Relaxed structures from a DFT study of these cases:
- In in place of one Mo atom in the top plane of the Mo(110) surface
- In in place of one Mo atom 2.1 Å below the Mo(110) surface
- In in place of one Mo atom 4.4 Å below the Mo(110) surface

They can include metastable forms, forms that only their symmetry keeps from distorting, and reference structures, such as a clean host or a free molecule. Many lattices were held, and may come from another functional. Learned potentials proposed many of the starting structures, and made any amorphous part.

A slab (1 In and 47 Mo atoms), relaxed in rev-vdW-DF2 with the first 16 atoms held:
48
Lattice="7.7127 0 0 -2.5709 7.2716 0 0 0 24.6" pbc="T T F"
Mo 0 0 5.5
Mo 2.571 0.909 5.5
Mo 5.142 1.818 5.5
Mo 0 2.727 5.5
Mo 2.571 3.636 5.5
Mo 5.142 4.545 5.5
Mo 0 5.454 5.5
Mo 2.571 6.363 5.5
Mo 3.856 0 7.727
Mo 6.427 0.909 7.727
Mo 1.286 1.818 7.727
Mo 3.856 2.727 7.727
Mo -1.286 3.636 7.727
Mo 1.286 4.545 7.727
Mo 3.856 5.454 7.727
Mo -1.286 6.363 7.727
Mo 2.57 0.909 9.946
Mo 0.001 2.726 9.946
Mo 0 -0.001 9.959
Mo 5.142 1.818 9.965
Mo 2.571 3.636 9.959
Mo 5.138 4.547 9.959
Mo 0 5.453 9.965
Mo 2.574 6.36 9.959
Mo 6.43 0.909 12.181
Mo 1.285 1.817 12.193
Mo 3.853 2.726 12.181
Mo 6.421 3.639 12.191
Mo 1.286 4.541 12.181
Mo 3.856 5.453 12.186
Mo -1.286 6.365 12.181
Mo 1.291 7.267 12.191
Mo 2.567 0.911 14.401
Mo 5.141 1.817 14.422
Mo 0.003 2.724 14.401
Mo 2.583 3.653 14.436
Mo 5.146 4.541 14.417
Mo 0 5.453 14.422
Mo 2.566 6.365 14.417
Mo 5.129 7.253 14.436
Mo 6.466 1.013 16.523
Mo 3.818 2.621 16.522
Mo 1.198 4.473 16.522
Mo -1.2 6.434 16.523
Mo 1.285 1.817 16.584
Mo 6.38 3.668 16.584
Mo 1.332 7.238 16.584
In 3.856 5.453 17.185

A slab (1 In and 47 Mo atoms), relaxed in rev-vdW-DF2 with the first 16 atoms held:
48
Lattice="7.7127 0 0 -2.5709 7.2716 0 0 0 24.6" pbc="T T F"
Mo 0 0 5.5
Mo 2.571 0.909 5.5
Mo 5.142 1.818 5.5
Mo 0 2.727 5.5
Mo 2.571 3.636 5.5
Mo 5.142 4.545 5.5
Mo 0 5.454 5.5
Mo 2.571 6.363 5.5
Mo 3.856 0 7.727
Mo 6.427 0.909 7.727
Mo 1.286 1.818 7.727
Mo 3.856 2.727 7.727
Mo -1.286 3.636 7.727
Mo 1.286 4.545 7.727
Mo 3.856 5.454 7.727
Mo -1.286 6.363 7.727
Mo 2.571 0.909 9.946
Mo 5.146 1.821 9.954
Mo -0.003 2.73 9.956
Mo 2.572 3.641 9.954
Mo 5.142 4.545 9.977
Mo -0.001 5.449 9.954
Mo 2.574 6.36 9.956
Mo 5.138 7.269 9.954
Mo 1.254 1.841 12.134
Mo 1.317 7.249 12.134
Mo 6.427 0.909 12.186
Mo 3.856 2.726 12.206
Mo 6.422 3.64 12.178
Mo 1.286 4.545 12.186
Mo 3.862 5.45 12.178
Mo -1.284 6.364 12.206
In 2.571 0.909 14.44
Mo 5.142 4.545 14.438
Mo 5.205 1.864 14.453
Mo 0.018 2.714 14.457
Mo 2.594 3.711 14.453
Mo -0.022 5.379 14.453
Mo 2.553 6.376 14.457
Mo 5.079 7.225 14.453
Mo 3.866 2.74 16.524
Mo -1.294 6.351 16.524
Mo 6.428 0.91 16.592
Mo 1.286 4.545 16.592
Mo 1.174 1.897 16.666
Mo 6.4 3.655 16.667
Mo 3.884 5.434 16.667
Mo 1.398 7.193 16.666

A slab (1 In and 47 Mo atoms), relaxed in rev-vdW-DF2 with the first 16 atoms held:
48
Lattice="7.7127 0 0 -2.5709 7.2716 0 0 0 24.6" pbc="T T F"
Mo 0 0 5.5
Mo 2.571 0.909 5.5
Mo 5.142 1.818 5.5
Mo 0 2.727 5.5
Mo 2.571 3.636 5.5
Mo 5.142 4.545 5.5
Mo 0 5.454 5.5
Mo 2.571 6.363 5.5
Mo 3.856 0 7.727
Mo 6.427 0.909 7.727
Mo 1.286 1.818 7.727
Mo 3.856 2.727 7.727
Mo -1.286 3.636 7.727
Mo 1.286 4.545 7.727
Mo 3.856 5.454 7.727
Mo -1.286 6.363 7.727
Mo 2.532 0.937 9.907
Mo -0.01 2.734 9.95
Mo 5.152 4.538 9.95
Mo 2.61 6.335 9.907
Mo 0 0 9.967
Mo 5.137 1.81 9.984
Mo 2.571 3.636 9.967
Mo 0.005 5.461 9.984
In 3.856 0 12.194
Mo 6.492 0.95 12.203
Mo 1.3 1.807 12.206
Mo 3.873 2.802 12.203
Mo -1.286 3.636 12.202
Mo 1.268 4.47 12.203
Mo 3.841 5.464 12.206
Mo -1.351 6.322 12.203
Mo 5.137 1.811 14.439
Mo 0.005 5.46 14.439
Mo 0 0 14.468
Mo 2.539 0.932 14.514
Mo -0.007 2.732 14.472
Mo 2.571 3.636 14.468
Mo 5.149 4.54 14.472
Mo 2.603 6.34 14.514
Mo 3.855 0.001 16.619
Mo 6.419 0.902 16.59
Mo 1.292 1.813 16.605
Mo 3.851 2.718 16.59
Mo -1.286 3.637 16.559
Mo 1.289 4.554 16.59
Mo 3.848 5.46 16.606
Mo -1.28 6.37 16.59
